Relaxed surfaces of Ac3Cu2Ge4 (C2/m)

Miller indices refer to the conventional cell with roughly a = 11.8 Å, b = 4.4 Å, c = 8.7 Å, beta = 98.2°. A slab's termination, or an adsorbate's site, needn't be the most stable one. Unless it was free, the lattice is the bulk crystal's, which may come from another functional.

A (001) slab (6 Ac, 4 Cu and 8 Ge atoms), relaxed in r2SCAN:
18
Lattice="4.3405 0 0 -2.1703 5.8787 0 0 0 31.0299" pbc="T T F"
Ge 2.17 5.824 8.043
Ac 2.17 2.35 8.283
Cu 0 5.032 8.79
Ge 0 3.425 10.637
Ac 2.17 5.847 11.221
Ge 2.17 2.437 11.735
Cu 2.17 0.957 13.657
Ac 0 3.592 14.063
Ge 0 0.299 14.551
Ge 2.17 4.412 16.479
Ac 2.17 1.118 16.967
Cu 0 3.753 17.373
Ge 0 2.273 19.295
Ac 2.17 4.742 19.808
Ge 2.17 1.286 20.392
Cu 0 5.558 22.24
Ac 0 2.36 22.747
Ge 2.17 4.765 22.987

A (310) slab (12 Ac, 8 Cu and 16 Ge atoms), relaxed in r2SCAN:
36
Lattice="8.6877 0 0 0.7906 8.7364 0 0 0 25.5629" pbc="T T F"
Ge 5.553 0.376 8.099
Ge 8.631 3.202 8.136
Ac 8.648 0.028 8.425
Ac 6.358 5.892 8.435
Cu 3.095 6.229 8.388
Ac 3.19 2.851 8.494
Ge 0.871 5.456 8.654
Cu 6.461 2.463 8.946
Ge 4.094 8.31 8.971
Cu 2.257 0.805 10.793
Ge 5.417 3.738 10.782
Ge 8.51 6.505 10.894
Ac 8.648 3.241 11.345
Ac 5.541 0.384 11.364
Ac 3.147 6.118 11.394
Ge 0.987 8.659 11.734
Ge 3.218 2.791 11.839
Cu 6.397 5.736 11.789
Ge 5.47 6.913 13.724
Ge 7.701 1.045 13.829
Cu 2.29 3.968 13.773
Ac 2.356 0.584 14.199
Ac 5.541 3.586 14.169
Ac 8.727 6.463 14.218
Ge 8.866 3.199 14.669
Cu 5.64 0.163 14.77
Ge 3.27 5.966 14.781
Ge 4.593 1.395 16.591
Cu 2.226 7.241 16.617
Ge 7.817 4.248 16.909
Ac 7.937 0.94 17.138
Ac 2.33 3.813 17.128
Ac 5.498 6.853 17.069
Cu 5.593 3.476 17.175
Ge 8.744 6.503 17.427
Ge 2.344 0.591 17.464

A (112) slab (12 Ac, 8 Cu and 16 Ge atoms), relaxed in r2SCAN:
36
Lattice="6.2665 0 0 1.9104 12.132 0 0 0 25.4736" pbc="T T F"
Ge 4.747 4.102 8.079
Ge 3.393 8.008 8.066
Ac 1.509 2.899 8.391
Ac 6.361 6.871 8.387
Ac 4.808 10.863 8.445
Cu 8.055 12.082 8.353
Ge 4.542 1.668 8.67
Cu 3.176 5.744 8.884
Ge 1.709 9.751 8.88
Cu 6.486 9.165 10.735
Ge 3.093 1.252 10.827
Ge 1.712 5.127 10.764
Ac 0.015 0.004 11.311
Ac 4.836 4.035 11.333
Ac 3.282 8.059 11.318
Ge 5.123 10.917 11.74
Cu 1.624 2.914 11.77
Ge 6.393 6.957 11.757
Ge 6.548 2.306 13.716
Cu 5.05 6.349 13.704
Ge 3.461 10.478 13.734
Ac 1.838 5.228 14.141
Ac 3.392 1.204 14.155
Ac 6.658 9.259 14.163
Ge 3.581 8.01 14.647
Cu 0.188 0.098 14.739
Ge 4.962 4.136 14.71
Cu 3.498 3.519 16.589
Ge 6.875 11.644 16.594
Ge 2.132 7.595 16.804
Ac 3.776 10.532 17.028
Ac 6.579 2.392 17.087
Ac 5.165 6.364 17.082
Cu 6.796 9.313 17.121
Ge 3.281 1.255 17.408
Ge 1.927 5.161 17.394

A (40-1) slab (12 Ac, 8 Cu and 16 Ge atoms), relaxed in r2SCAN:
36
Lattice="4.3405 0 0 2.1703 17.5781 0 0 0 25.5892" pbc="T T F"
Ge 4.341 8.38 7.877
Ge 2.17 14.079 8.31
Cu 2.17 2.462 8.385
Ac 4.341 11.743 8.385
Ac 2.17 5.876 8.473
Ac 2.17 17.476 8.548
Ge 4.341 3.328 8.748
Cu 4.341 14.941 8.981
Ge 2.17 9.115 9.159
Cu 2.17 10.858 10.82
Ge 4.341 16.553 10.817
Ge 4.34 4.913 10.886
Ac 2.17 2.36 11.309
Ac 4.34 8.197 11.358
Ac 2.17 14.057 11.484
Cu 2.17 5.632 11.739
Ge 4.341 11.475 11.758
Ge 2.17 17.518 11.904
Ge 2.17 7.072 13.685
Ge 4.341 13.115 13.831
Cu 4.341 1.38 13.85
Ac 2.17 10.533 14.105
Ac 4.341 16.393 14.231
Ac 4.34 4.652 14.28
Ge 2.17 2.099 14.703
Ge 4.34 8.037 14.772
Cu 2.17 13.733 14.769
Ge 2.17 15.476 16.43
Cu 4.34 9.649 16.608
Ge 2.17 3.684 16.841
Ac 2.17 7.114 17.041
Ac 4.341 1.136 17.116
Cu 4.341 4.55 17.204
Ac 4.341 12.847 17.204
Ge 2.17 10.511 17.279
Ge 4.34 16.211 17.712
